Relaxed point defects in Hg6Si2O7 (C2/m)

Each is one defect in a periodic cell, named by the atoms that it adds and removes. Nearby atoms may have rearranged, and its site needn't be the most stable one. Unless it was free, the lattice is the bulk crystal's, which may come from another functional.

One Hg vacancy (Hg23O28Si8, charge -2), loosely relaxed in r2SCAN+rVV10:
59
Lattice="-2.2013 7.523 5.5734 -2.2013 -7.523 5.5734 9.6089 0 5.6613" pbc="T T T"
Hg 0.097 -1.914 3.342
Hg 0.105 1.903 3.36
O 2.04 -2.562 4.063
O 2.049 2.53 4.096
O 0.34 -0.013 4.791
Si 2.219 -3.85 5.017
Si 2.22 3.841 5.023
Si 8.077 -0.003 5.195
O -2.216 0.001 5.645
Hg 4.069 0.007 5.741
Hg -0.946 -3.788 5.868
Hg -0.947 3.791 5.869
Si -0.642 0.002 6.057
O 1.167 -3.801 6.282
O 1.165 3.821 6.286
O 7.125 0.014 6.488
O -0.495 -6.168 7.008
O -0.46 -1.337 6.991
O -0.458 1.36 6.967
O -0.496 6.192 7.033
O 5.44 -2.567 7.156
O 5.447 2.609 7.195
Hg 1.485 -1.723 7.786
Hg 1.486 1.731 7.77
Hg 7.378 -1.927 7.912
Hg 7.388 1.942 7.929
Hg 1.401 -5.761 7.976
Hg 1.402 5.774 7.992
Hg -2.089 -1.965 8.793
Hg 3.831 -1.757 8.792
Hg 3.832 1.743 8.778
Hg -2.084 1.954 8.803
Hg 3.728 -5.794 9.029
Hg 3.729 5.786 9.046
O -0.167 -2.321 9.711
O -0.166 2.293 9.733
O 5.668 -6.187 9.841
O 5.726 -1.353 9.779
O 5.73 1.328 9.75
O 5.668 6.161 9.868
O -1.829 -0.013 10.432
O 4.051 -3.691 10.519
O 4.054 3.673 10.517
Si 5.915 -0.002 10.67
Hg 6.164 -3.724 10.943
Hg 0.276 -0.006 10.883
Hg 6.166 3.718 10.942
O -4.354 -0.002 11.056
O 1.513 -3.659 11.217
O 1.514 3.663 11.208
Hg 2.761 0.01 11.475
Si -2.877 0.003 11.693
Si 3.021 -3.639 11.801
Si 3.02 3.655 11.796
O 4.865 0.016 11.927
O 3.198 -2.255 12.649
O 3.193 2.29 12.675
Hg 5.11 -1.929 13.591
Hg 5.11 1.945 13.602

One Hg vacancy (Hg23O28Si8, charge -4), loosely relaxed in r2SCAN+rVV10:
59
Lattice="-2.2013 7.523 5.5734 -2.2013 -7.523 5.5734 9.6089 0 5.6613" pbc="T T T"
Hg 0.114 -1.937 3.345
Hg 0.054 1.902 3.268
O 2.049 -2.645 4.037
O 2.029 2.518 4.042
O 0.295 -0.007 4.774
Si 2.211 3.856 4.943
Si 2.216 -3.881 5.062
Si 8.075 -0.012 5.186
Hg 4.571 -0.108 5.599
O 3.691 -3.821 5.73
O -2.22 -0.067 5.69
Hg -0.945 -3.734 5.86
Hg -0.94 3.59 5.907
Si -0.66 0.007 6.087
O 1.193 3.829 6.214
O 1.156 -3.742 6.318
O 7.155 0.004 6.507
Hg 2.117 1.063 6.514
O -0.497 -6.179 6.967
O -0.477 -1.361 6.977
O -0.426 1.349 6.973
O -0.543 6.186 7.061
O 5.408 -2.465 7.172
O 5.336 2.615 7.167
Hg 1.491 -1.699 7.812
Hg 1.406 -5.751 7.922
Hg 7.263 1.975 7.945
Hg 1.412 5.632 7.889
Hg 7.368 -1.932 7.962
Hg -1.957 1.888 8.74
Hg -2.14 -1.96 8.75
Hg 3.817 -1.684 8.865
Hg 3.494 1.652 8.925
Hg 3.732 -5.79 8.987
Hg 3.699 5.717 9.034
O -0.188 -2.332 9.608
O 5.67 -6.187 9.848
O 5.738 -1.308 9.813
O 5.837 1.389 9.802
O 5.666 6.169 9.844
O -0.164 2.216 9.9
O -1.861 -0.095 10.421
O 4.057 -3.711 10.508
O 4.024 3.737 10.57
Si 5.935 0.052 10.692
Hg 6.162 -3.739 10.933
Hg 0.274 -0.035 10.93
Hg 6.168 3.641 10.924
O 1.525 -3.631 11.079
O -4.367 -0.004 11.056
Hg 2.775 0.159 11.35
Si -2.89 -0.03 11.686
Si 2.992 -3.636 11.762
Si 3.01 3.722 11.85
O 4.886 0.084 11.958
O 3.153 -2.23 12.574
O 3.215 2.387 12.763
Hg 5.054 -1.903 13.546
Hg 5.175 1.962 13.646

One Hg vacancy (Hg23O28Si8, charge -1, atomic moments summing to 0.7 μB), loosely relaxed in r2SCAN+rVV10:
59
Lattice="-2.2013 7.523 5.5734 -2.2013 -7.523 5.5734 9.6089 0 5.6613" pbc="T T T"
Hg 0.056 -1.914 3.335
Hg 0.075 1.897 3.36
O 1.987 -2.578 4.067
O 2.005 2.53 4.114
O 0.275 -0.019 4.749
Si 2.201 -3.867 5.014
Si 2.204 3.848 5.026
Si 8.103 0.002 5.134
Hg -0.94 -3.811 5.87
Hg 4.806 0.016 5.895
Hg -0.94 3.81 5.877
Si -0.675 -0.003 6.043
O 1.168 -3.835 6.294
O 1.167 3.845 6.303
O 7.1 0.02 6.424
O -0.461 1.356 6.944
O 5.392 -2.378 7.004
O -0.464 -1.344 6.969
O 5.407 2.426 7.049
O -0.509 -6.169 7.053
O -0.514 6.192 7.075
Hg 1.472 -1.736 7.781
Hg 1.473 1.733 7.763
Hg 7.34 -1.967 7.924
Hg 1.376 -5.74 8.034
Hg 7.354 1.99 7.95
Hg 1.373 5.751 8.048
Hg -2.073 -1.948 8.796
Hg 3.785 -1.757 8.836
Hg 3.79 1.745 8.819
Hg -2.072 1.932 8.8
Hg 3.756 -5.755 8.95
Hg 3.753 5.756 8.967
O -0.157 -2.313 9.711
O -0.156 2.273 9.73
O 5.693 -6.185 9.792
O 5.684 -1.35 9.788
O 5.691 1.33 9.764
O 5.687 6.168 9.823
O 4.054 -3.702 10.496
O -1.833 -0.012 10.478
O 4.055 3.691 10.492
Si 5.875 -0.002 10.687
Hg 6.168 -3.72 10.94
Hg 0.265 -0.007 10.936
Hg 6.168 3.722 10.939
O -4.369 0.004 11.103
O 1.508 -3.68 11.192
O 1.507 3.682 11.176
O 7.35 -0.002 11.329
Hg 2.728 0.004 11.54
Si -2.885 0.004 11.734
Si 3.013 -3.723 11.765
Si 3.008 3.745 11.757
O 4.824 0.016 11.951
O 3.206 -2.41 12.713
O 3.208 2.459 12.739
Hg 5.131 -1.968 13.583
Hg 5.138 1.991 13.591

One Si vacancy (Hg24O28Si7, charge -2, atomic moments summing to 1.7 μB), loosely relaxed in r2SCAN+rVV10:
59
Lattice="-2.2013 7.523 5.5734 -2.2013 -7.523 5.5734 9.6089 0 5.6613" pbc="T T T"
Hg 0.114 -1.915 3.358
Hg 0.133 1.873 3.374
O 2.066 -2.244 4.234
O 2.072 2.191 4.297
O 0.43 -0.018 4.984
Si 2.189 -3.654 5.052
Si 8.182 -0.023 5.05
Si 2.196 3.633 5.055
O -2.128 -0.003 5.415
Hg 2.575 -0.029 5.423
O 3.667 -3.69 5.718
O 3.677 3.705 5.71
Hg -1.017 -3.818 5.889
Hg 5.083 0.008 5.949
Hg -1.031 3.828 5.876
Si -0.699 0.011 6.175
O 1.112 -3.686 6.291
O 1.113 3.732 6.282
O 7.204 0.018 6.401
O -0.594 1.378 7.045
O -0.727 5.964 7.049
O -0.66 -5.951 7.099
O 5.469 -2.362 7.061
O -0.589 -1.326 7.088
O 5.479 2.417 7.101
Hg 1.28 5.907 7.687
Hg 1.341 -5.826 7.76
Hg 1.317 1.849 7.948
Hg 7.378 -1.967 7.995
Hg 1.331 -1.814 7.956
Hg 7.394 1.969 8.008
Hg 3.721 -5.82 8.783
Hg 3.737 1.769 8.821
Hg 3.651 5.835 8.763
Hg 3.74 -1.766 8.855
Hg -2.193 -1.768 9.067
Hg -2.231 1.65 9.14
O -0.196 -2.684 9.582
O 5.609 -6.207 9.728
O 5.658 1.317 9.737
O -0.205 2.603 9.655
O 5.654 -1.358 9.787
O 5.537 6.162 9.758
O -1.424 -0.047 10.236
O 3.984 -3.789 10.436
O 3.96 3.779 10.417
Si 5.926 -0.003 10.659
O -4.255 -0.051 10.825
Hg 0.529 0.018 10.762
Hg 6.104 -3.783 10.899
Hg 6.087 3.791 10.865
Hg 2.934 0.036 11.566
Si 3.009 3.814 11.749
Si 3.015 -3.781 11.759
O 5.027 0.025 12.023
O 3.23 -2.431 12.639
O 3.246 2.495 12.671
Hg 5.119 -2.068 13.646
Hg 5.152 2.121 13.639

One Si vacancy (Hg24O28Si7, charge -4), loosely relaxed in r2SCAN+rVV10:
59
Lattice="-2.2013 7.523 5.5734 -2.2013 -7.523 5.5734 9.6089 0 5.6613" pbc="T T T"
O -0.169 0.003 0.455
Hg 0.264 -1.69 2.283
Hg 0.275 1.679 2.283
O 2.203 -2.128 4.016
O 2.231 2.067 4.035
Si 2.259 -3.459 4.92
O 0.212 -0.015 4.864
Si 2.265 3.423 4.902
Hg 2.308 -0.027 5.295
Si 8.05 0.004 5.352
Hg -0.856 -3.542 5.807
Hg -0.856 3.543 5.794
Hg 4.762 -0.009 6.039
O 1.267 -3.337 6.208
Si -0.752 0 6.159
O 1.269 3.336 6.188
O 6.84 0.023 6.486
O -0.192 -5.723 6.637
O -0.203 5.711 6.641
O -0.59 -1.331 7.086
O -0.587 1.338 7.074
O 5.321 -2.435 7.263
O 5.324 2.5 7.293
Hg 1.557 -5.668 7.714
Hg 1.546 5.661 7.712
Hg 1.294 1.743 8.042
Hg 1.298 -1.737 8.061
Hg 7.305 -1.922 8.236
Hg 7.312 1.947 8.242
Hg 3.771 -5.825 8.991
Hg 3.661 -1.828 9.005
Hg 3.669 1.831 8.978
Hg 3.766 5.821 8.997
Hg -2.248 -1.92 9.085
Hg -2.262 1.865 9.146
O -0.27 -2.807 9.555
O -0.262 2.731 9.628
O -1.387 -0.03 9.776
O 5.677 -6.197 9.945
O 5.586 -1.341 9.898
O 5.592 1.328 9.865
O 5.666 6.191 9.964
O 4.085 -3.838 10.618
O 4.083 3.832 10.619
Hg 0.339 0.015 10.809
Si 5.808 0.005 10.79
Hg 6.219 -3.781 11.016
Hg 6.219 3.781 11.007
O 1.548 -3.817 11.11
O 1.548 3.825 11.129
O 7.328 0.004 11.287
Hg 2.72 0.036 11.666
Si 2.988 -3.781 11.834
Si 2.992 3.813 11.842
O 4.839 0.028 12.101
O 3.154 -2.381 12.657
O 3.169 2.441 12.707
Hg 5.058 -2.074 13.658
Hg 5.078 2.125 13.688

One Si vacancy (Hg24O28Si7, charge -1, atomic moments summing to 2.5 μB), loosely relaxed in r2SCAN+rVV10:
59
Lattice="-2.2013 7.523 5.5734 -2.2013 -7.523 5.5734 9.6089 0 5.6613" pbc="T T T"
Hg 0.142 -1.902 3.293
Hg 0.149 1.89 3.295
O 2.06 -2.245 4.221
O 2.064 2.22 4.239
O 0.368 -0.006 4.933
Si 2.209 -3.657 5.037
Si 2.211 3.647 5.028
Si 8.065 -0.002 5.084
Hg 2.491 -0.006 5.399
O -2.173 0.002 5.5
O 3.699 -3.686 5.67
O 3.7 3.696 5.659
Hg -0.973 -3.76 5.865
Hg -0.973 3.757 5.858
Hg 4.988 0.009 5.973
Si -0.706 0.005 6.174
O 1.145 -3.701 6.286
O 1.148 3.717 6.277
O 7.101 0.02 6.422
O -0.637 -5.986 7.019
O -0.626 5.985 7.024
O 5.47 -2.383 7.079
O -0.553 -1.337 7.076
O -0.556 1.359 7.061
O 5.464 2.424 7.108
Hg 1.347 -5.827 7.766
Hg 1.358 5.827 7.769
Hg 7.377 -1.962 7.988
Hg 1.366 -1.807 7.966
Hg 1.361 1.819 7.957
Hg 7.376 1.985 8.003
Hg 3.705 -5.762 8.805
Hg 3.757 1.765 8.844
Hg 3.708 5.748 8.823
Hg 3.76 -1.772 8.86
Hg -2.186 -1.752 9.023
Hg -2.189 1.727 9.05
O -0.196 -2.64 9.59
O -0.191 2.604 9.629
O 5.68 1.327 9.746
O 5.622 -6.181 9.776
O 5.679 -1.351 9.776
O 5.62 6.155 9.81
O -1.563 -0.019 10.295
O 4.026 -3.775 10.459
O 4.023 3.756 10.459
Si 5.904 -0.002 10.67
Hg 0.412 0.003 10.806
Hg 6.147 -3.726 10.903
Hg 6.145 3.718 10.903
Hg 2.838 0.016 11.532
Si 3.022 -3.776 11.758
Si 3.024 3.795 11.761
O 4.936 0.018 11.985
O 3.209 -2.426 12.649
O 3.213 2.466 12.681
Hg 5.133 -2.053 13.575
Hg 5.138 2.075 13.597
O 5.251 -0.016 16.665

One Si vacancy (Hg24O28Si7, charge -3, atomic moments summing to 0.9 μB), loosely relaxed in r2SCAN+rVV10:
59
Lattice="-2.2013 7.523 5.5734 -2.2013 -7.523 5.5734 9.6089 0 5.6613" pbc="T T T"
O -0.209 0.006 0.614
Hg 0.276 -1.692 2.426
Hg 0.287 1.67 2.436
O 2.151 -2.157 4.009
O 2.167 2.112 4.04
O 0.195 -0.011 4.804
Si 2.256 -3.494 4.912
Si 2.262 3.471 4.909
Hg 2.296 -0.023 5.276
Si 8.038 0.005 5.414
Hg -0.844 -3.623 5.804
Hg -0.847 3.619 5.79
Hg 4.744 -0.013 6.033
Si -0.75 0.001 6.123
O 1.268 -3.406 6.207
O 1.266 3.418 6.201
O 6.811 0.022 6.527
O -0.212 -5.758 6.704
O -0.221 5.755 6.69
O -0.554 -1.331 7.042
O -0.555 1.342 7.028
O 5.337 -2.447 7.251
O 5.35 2.506 7.29
Hg 1.559 5.682 7.744
Hg 1.567 -5.684 7.751
Hg 1.334 -1.741 8.002
Hg 1.331 1.746 7.99
Hg 7.295 -1.941 8.222
Hg 7.308 1.956 8.239
Hg 3.799 -5.831 9.027
Hg -2.196 -1.946 8.959
Hg 3.679 -1.831 8.993
Hg 3.687 1.829 8.963
Hg -2.205 1.906 8.992
Hg 3.797 5.823 9.03
O -0.237 -2.752 9.56
O -0.236 2.698 9.605
O -1.511 -0.022 9.793
O 5.598 -1.346 9.888
O 5.603 1.328 9.859
O 5.717 -6.197 10.004
O 5.708 6.19 10.027
O 4.101 -3.818 10.621
O 4.098 3.81 10.618
Hg 0.266 0.007 10.762
Si 5.8 0.001 10.783
Hg 6.23 -3.767 11.016
Hg 6.227 3.769 11.007
O 1.557 -3.847 11.106
O 1.556 3.85 11.101
O 7.314 0.001 11.304
Hg 2.658 0.024 11.611
Si 2.996 -3.773 11.833
Si 2.993 3.799 11.83
O 4.795 0.021 12.069
O 3.134 -2.372 12.662
O 3.135 2.424 12.698
Hg 5.056 -2.05 13.621
Hg 5.062 2.092 13.637

One O vacancy (Hg24O27Si8, charge +2), loosely relaxed in r2SCAN+rVV10:
59
Lattice="-2.2013 7.523 5.5734 -2.2013 -7.523 5.5734 9.6089 0 5.6613" pbc="T T T"
O -0.031 0.031 0.153
Hg 0.027 -2.03 3.319
Hg -0.002 2.014 3.257
O 1.935 2.593 3.997
O 1.948 -2.499 4.192
O 0.358 0.035 4.78
Si 2.157 3.878 5.017
Si 2.171 -3.854 5.07
Si 8.079 -0.05 5.123
Hg 2.453 -0.017 5.244
O 3.65 -3.825 5.706
Hg -1.034 -3.694 5.845
Hg 4.908 -0.03 5.907
Hg -0.998 3.643 5.883
Si -0.67 0.018 6.065
O 1.06 -3.899 6.306
O 1.11 3.822 6.277
O 7.02 -0.02 6.363
O -0.459 -1.344 6.946
O -0.472 1.369 6.957
O 5.36 2.393 7.035
O 5.381 -2.416 7.077
O -0.435 6.482 7.358
Hg 1.432 -1.69 7.903
Hg 1.444 1.781 7.863
Hg 7.267 1.961 7.909
Hg 7.295 -2.007 7.968
Hg 1.531 -5.289 8.126
Hg 1.485 5.632 8.1
Hg -2.079 -1.978 8.723
Hg -2.079 2.021 8.795
Hg 3.881 -5.891 8.87
Hg 3.779 -1.781 8.874
Hg 3.778 1.752 8.873
Hg 3.888 5.663 8.917
O -0.211 -2.254 9.75
O 5.702 1.337 9.741
O -0.169 2.333 9.722
O 5.778 -6.254 9.762
O 5.689 -1.365 9.771
O 5.8 6.098 9.839
O 4.013 -3.798 10.433
O 4.015 3.716 10.508
Si 5.909 -0.006 10.645
O -1.843 0.139 10.572
Hg 6.097 -3.748 10.883
Hg 0.327 0.067 10.967
Hg 6.119 3.688 10.957
O 1.469 -3.741 11.137
O 7.432 0.001 11.169
Hg 2.817 -0.001 11.526
Si -2.94 -0.328 11.579
Si 2.981 -3.777 11.715
Si 2.984 3.735 11.79
O 4.911 0.007 11.951
O 3.219 -2.439 12.628
O 3.224 2.405 12.707
Hg 5.144 -2 13.487
Hg 5.163 1.993 13.538

One O vacancy (Hg24O27Si8, charge +1, atomic moments summing to 0.6 μB), loosely relaxed in r2SCAN+rVV10:
59
Lattice="-2.2013 7.523 5.5734 -2.2013 -7.523 5.5734 9.6089 0 5.6613" pbc="T T T"
Hg 0.054 -1.999 3.269
Hg 0.044 2.034 3.328
O 1.987 -2.463 4.123
O 1.973 2.453 4.154
O 0.371 -0.001 4.825
Si 2.172 -3.807 5.028
Si 8.124 0.045 5.15
Si 2.185 3.804 5.058
Hg 2.487 0.013 5.283
O -2.181 -0.007 5.534
O -2.172 -7.311 5.719
O 3.681 3.772 5.654
Hg -1.022 -3.655 5.828
Hg 4.966 0.013 5.91
Hg -0.972 3.726 5.909
Si -0.671 -0.009 6.097
O 1.092 -3.808 6.274
O 1.132 3.831 6.324
O 7.078 0.009 6.414
O -0.477 -1.372 6.974
O -0.474 1.336 6.997
O 5.391 -2.404 7.067
O 5.418 2.417 7.081
O -0.447 6.372 7.243
Hg 1.162 -5.92 7.727
Hg 1.439 -1.801 7.881
Hg 1.436 1.766 7.907
Hg 7.308 -1.994 7.977
Hg 7.326 1.979 7.969
Hg 1.52 5.665 8.06
Hg 3.627 -5.743 8.816
Hg -2.088 -2.009 8.791
Hg -2.133 2.008 8.765
Hg 3.786 -1.78 8.871
Hg 3.794 1.77 8.868
Hg 3.921 5.744 8.945
O -0.187 -2.375 9.721
O 5.716 1.334 9.745
O -0.213 2.37 9.696
O 5.64 -6.186 9.778
O 5.688 -1.364 9.784
O 5.855 6.181 9.869
O 4 -3.812 10.431
O -1.839 0.028 10.446
O 4.05 3.708 10.532
Si 5.907 -0.005 10.659
Hg 6.114 -3.821 10.871
Hg 0.329 0.002 10.858
Hg 6.15 3.701 10.987
O 1.471 3.733 11.196
Hg 2.785 -0.012 11.493
Si 3.007 -3.769 11.744
Si -2.846 -0.047 11.687
Si 2.978 3.748 11.78
O 4.886 0.025 11.947
O 3.255 -2.415 12.627
O 3.135 2.421 12.724
Hg 5.175 -1.99 13.498
Hg 5.068 1.978 13.598

One O vacancy (Hg24O27Si8, charge -1, atomic moments summing to 0.8 μB), relaxed in r2SCAN+rVV10:
59
Lattice="-2.2013 7.523 5.5734 -2.2013 -7.523 5.5734 9.6089 0 5.6613" pbc="T T T"
Hg 0.055 -2.008 3.301
Hg 0.06 1.994 3.307
O 1.998 -2.487 4.107
O 2.001 2.456 4.131
O 0.378 -0.008 4.848
Si 2.198 -3.806 5.047
Si 2.198 3.794 5.045
Si 8.415 -0.002 5.196
Hg 2.568 0.002 5.274
O -2.201 0 5.574
O 3.705 3.76 5.616
Hg 5.137 0.008 5.829
Hg -0.955 -3.796 5.871
Hg -0.955 3.8 5.87
Si -0.672 0.005 6.108
O 1.164 -3.797 6.323
O 1.165 3.812 6.321
O 7.307 0.011 6.431
O -0.731 -6.179 6.943
O -0.477 -1.332 7.021
O -0.477 1.36 6.996
O -0.735 6.193 6.963
O 5.387 -2.345 7.053
O 5.386 2.371 7.077
Hg 1.365 -5.877 7.895
Hg 1.438 -1.773 7.894
Hg 1.435 1.783 7.885
Hg 1.36 5.882 7.908
Hg 7.305 -1.99 8
Hg 7.307 2.002 8.013
Hg -2.1 -2.003 8.792
Hg -2.097 1.988 8.806
Hg 3.847 -5.884 8.899
Hg 3.774 -1.784 8.921
Hg 3.771 1.772 8.912
Hg 3.844 5.875 8.912
O -0.179 -2.373 9.728
O 5.943 -6.195 9.844
O 5.686 -1.36 9.811
O 5.685 1.332 9.786
O -0.178 2.344 9.754
O 5.939 6.177 9.863
O -2.1 -0.013 10.375
O 4.044 -3.813 10.485
O 4.044 3.795 10.484
Si 5.88 -0.005 10.699
Hg 6.163 -3.801 10.936
Hg 6.163 3.794 10.936
Hg 0.069 -0.01 10.976
O 1.503 3.761 11.191
Hg 2.642 -0.003 11.532
Si -3.207 0 11.61
Si 3.01 -3.796 11.76
Si 3.01 3.804 11.761
O 4.83 0.008 11.959
O 3.207 -2.459 12.675
O 3.21 2.486 12.7
Hg 5.147 -1.996 13.499
Hg 5.153 2.006 13.506

One interstitial Hg atom (Hg25O28Si8, charge +2), loosely relaxed in r2SCAN+rVV10:
61
Lattice="-2.2013 7.523 5.5734 -2.2013 -7.523 5.5734 9.6089 0 5.6613" pbc="T T T"
Hg 0.11 2.038 3.179
Hg 0.081 -1.629 3.518
O 2.018 2.41 4.102
O 1.992 -2.405 4.239
O 0.341 0.117 4.924
Si 2.223 3.762 4.997
Si 2.194 -3.764 5.123
Si 8.096 -0.065 5.085
Hg 2.485 0.114 5.361
Hg -0.879 3.762 5.561
O 3.702 -3.763 5.699
Hg -0.951 -3.759 5.879
Hg 4.971 0.012 5.915
Si -0.732 0.081 6.189
O 1.142 3.774 6.237
O 1.126 -3.754 6.383
O 7.084 0.011 6.379
O -0.528 -6.208 7.021
O -0.518 -1.288 7.037
O 5.467 -2.399 7.072
O -0.585 1.421 7.091
O 5.421 2.429 7.073
O -0.583 6.13 7.116
Hg -2.797 3.764 7.628
Hg 1.418 -5.76 7.891
Hg 1.428 -1.749 7.9
Hg 7.339 2.03 7.933
Hg 1.351 1.845 7.961
Hg 1.354 5.69 7.974
Hg 7.264 -1.68 8.073
Hg -2.089 -2.038 8.742
Hg 3.782 -5.724 8.823
Hg 3.786 -1.808 8.831
Hg 3.733 1.782 8.833
Hg 3.736 5.728 8.85
Hg -2.119 1.623 9.099
O 5.705 -6.25 9.743
O -0.179 -2.423 9.654
O 5.673 1.376 9.733
O 5.712 -1.302 9.759
O -0.208 2.39 9.825
O 5.673 6.116 9.763
O 4.011 3.746 10.433
O 4.074 -3.768 10.459
O -1.851 -0.123 10.508
Hg 6.159 3.747 10.569
Si 5.892 0.052 10.656
Hg 6.166 -3.762 10.9
Hg 0.296 -0.108 10.94
O 1.516 -3.758 11.163
O 7.401 0.073 11.211
O 7.405 7.449 11.209
Hg 2.754 -0.01 11.483
Si 3.025 -3.756 11.728
Si -2.931 -0.069 11.766
Si 3.043 3.764 11.766
O 4.871 0.007 11.943
O 3.22 -2.404 12.628
O 3.262 2.422 12.673
Hg 5.137 -2.017 13.497
Hg 5.061 1.687 13.66

One interstitial Hg atom (Hg25O28Si8, charge -2), loosely relaxed in r2SCAN+rVV10:
61
Lattice="-2.2013 7.523 5.5734 -2.2013 -7.523 5.5734 9.6089 0 5.6613" pbc="T T T"
Hg 0.108 1.62 3.185
Hg 0.121 -1.931 3.467
O 1.96 2.391 4.156
O 2.124 -2.412 4.331
Hg -1.43 3.759 4.254
O 0.432 0.042 5.004
Si 2.194 3.753 5.038
Si 8.178 -0.158 5.063
Si 2.174 -3.77 5.22
Hg 2.532 0.027 5.394
O -2.138 0.083 5.58
O -2.134 7.421 5.583
Hg -1.049 -3.764 5.864
Hg 5.013 -0.166 5.9
O 3.503 -3.77 6.11
Si -0.659 -0.051 6.219
O 7.11 -0.241 6.303
O 1.009 -3.761 6.379
O 1.358 3.761 6.418
O -0.517 -6.02 6.928
O -0.517 -1.498 6.943
O 5.474 2.415 6.934
Hg -1.029 3.758 7.062
O 5.382 -2.416 7.196
O -0.424 1.113 7.31
O -0.426 6.421 7.335
Hg 7.396 1.765 7.737
Hg 1.384 -5.682 7.974
Hg 1.384 -1.847 7.985
Hg 1.514 1.822 7.981
Hg 1.511 5.701 7.998
Hg 7.346 -1.989 8.134
Hg -2.094 -1.628 8.757
Hg 3.771 -5.851 8.885
Hg 3.772 -1.698 8.881
Hg 3.907 1.856 8.86
Hg 3.902 5.637 8.879
Hg -2.076 1.912 9.029
O -0.243 -2.421 9.715
O 5.864 1.452 9.686
O 5.859 6.041 9.707
O 5.694 -6.313 9.802
O 5.692 -1.238 9.804
O -0.081 2.388 9.914
O 4.069 -3.77 10.316
O 3.681 3.739 10.486
O -1.767 -0.065 10.586
Si 5.976 0.136 10.627
Hg 6.111 -3.761 10.86
O 1.581 -3.768 10.982
Hg 0.333 -0.04 10.974
Hg 2.809 0.151 11.468
Hg 5.912 3.739 11.526
Si 3.056 -3.763 11.615
Si -2.859 0.045 11.799
O 4.905 0.234 11.863
Si 2.893 3.75 11.901
O 3.267 -2.407 12.493
O 3.176 2.406 12.789
Hg 5.181 -1.759 13.314
Hg 5.146 1.963 13.718

One interstitial Hg atom (Hg25O28Si8, charge +1, atomic moments summing to 0.7 μB), loosely relaxed in r2SCAN+rVV10:
61
Lattice="-2.2013 7.523 5.5734 -2.2013 -7.523 5.5734 9.6089 0 5.6613" pbc="T T T"
Hg 0.113 2.015 3.153
Hg 0.067 -1.569 3.533
O 2.034 2.414 4.076
O 1.977 -2.407 4.26
O 0.366 0.198 4.975
Si 2.221 3.763 4.976
Si 2.192 -3.767 5.135
Si 8.092 -0.043 5.082
Hg 2.487 0.145 5.392
Hg -0.882 3.764 5.487
O 3.706 -3.764 5.713
Hg -0.952 -3.764 5.861
Hg 4.963 -0.01 5.902
Si -0.735 0.115 6.203
O 1.133 3.774 6.21
O 1.126 -3.758 6.4
O 7.06 0.009 6.354
O -0.509 -6.235 7.018
O -0.505 -1.263 7.032
O 5.486 -2.398 7.078
O -0.607 1.448 7.119
O 5.41 2.431 7.072
O -0.607 6.102 7.144
Hg -2.764 3.761 7.605
Hg 1.434 -5.777 7.885
Hg 1.437 -1.735 7.889
Hg 7.34 2.016 7.92
Hg 1.33 1.87 7.979
Hg 1.33 5.665 7.996
Hg 7.287 -1.616 8.092
Hg -2.088 -2.015 8.721
Hg 3.794 -5.723 8.82
Hg 3.796 -1.809 8.829
Hg 3.731 1.782 8.823
Hg 3.73 5.73 8.84
Hg -2.128 1.556 9.104
O -0.165 -2.424 9.63
O 5.665 1.34 9.704
O 5.661 6.16 9.73
O 5.692 -6.204 9.783
O 5.696 -1.341 9.797
O -0.22 2.383 9.848
O 4.013 3.749 10.433
O 4.07 -3.766 10.462
Hg 6.172 3.753 10.512
O -1.83 -0.205 10.56
Si 5.89 0.036 10.65
Hg 6.179 -3.763 10.896
Hg 0.293 -0.137 10.972
O 1.509 -3.757 11.163
O 7.398 0.088 11.215
O 7.4 7.435 11.217
Hg 2.752 0.009 11.467
Si 3.02 -3.755 11.729
Si -2.935 -0.104 11.782
Si 3.057 3.763 11.777
O 4.852 0.008 11.918
O 3.209 -2.403 12.627
O 3.284 2.42 12.679
Hg 5.135 -2 13.489
Hg 5.087 1.617 13.672

One interstitial Hg atom (Hg25O28Si8, charge -1, atomic moments summing to 0.7 μB), loosely relaxed in r2SCAN+rVV10:
61
Lattice="-2.2013 7.523 5.5734 -2.2013 -7.523 5.5734 9.6089 0 5.6613" pbc="T T T"
Hg 0.148 1.754 3.223
Hg 0.124 -1.943 3.397
O 1.989 2.393 4.192
O 2.105 -2.416 4.297
Hg -1.524 3.756 4.282
O 0.4 -0.006 4.954
Si 8.165 -0.105 5.085
Si 2.228 3.753 5.078
Si 2.164 -3.771 5.192
Hg 2.513 -0.019 5.37
O -2.149 0.052 5.597
O -2.148 7.454 5.601
Hg -1.029 -3.763 5.838
Hg 4.997 -0.102 5.916
O 3.496 -3.775 6.077
Si -0.66 -0.067 6.204
O 7.108 -0.133 6.345
O 1.011 -3.76 6.363
O 1.383 3.764 6.449
O -0.528 -6.021 6.963
O -0.526 -1.493 6.979
O 5.484 2.415 6.974
Hg -0.976 3.764 7.019
O 5.383 -2.411 7.162
O -0.412 1.126 7.26
O -0.415 6.417 7.295
Hg 7.392 1.799 7.807
Hg 1.4 -5.68 7.967
Hg 1.402 -1.845 7.975
Hg 1.526 1.771 7.962
Hg 1.524 5.748 7.981
Hg 7.335 -1.995 8.097
Hg -2.061 -1.767 8.789
Hg 3.779 -5.83 8.884
Hg 3.782 -1.717 8.885
Hg 3.898 1.821 8.876
Hg 3.895 5.67 8.896
Hg -2.071 1.924 8.97
O -0.215 -2.425 9.744
O 5.833 1.407 9.726
O 5.711 -6.277 9.788
O 5.714 -1.28 9.796
O 5.829 6.081 9.752
O -0.101 2.389 9.882
O 4.09 -3.773 10.352
O -1.801 -0.023 10.537
O 3.676 3.738 10.461
Si 5.965 0.082 10.651
Hg 6.131 -3.765 10.864
Hg 0.31 0.003 10.948
O 1.611 -3.766 11.003
Hg 2.797 0.091 11.485
Hg 5.851 3.737 11.455
Si 3.078 -3.763 11.65
Si -2.862 0.063 11.784
O 4.906 0.131 11.908
Si 2.881 3.752 11.873
O 3.282 -2.407 12.531
O 3.181 2.41 12.762
Hg 5.186 -1.799 13.382
Hg 5.133 1.974 13.685
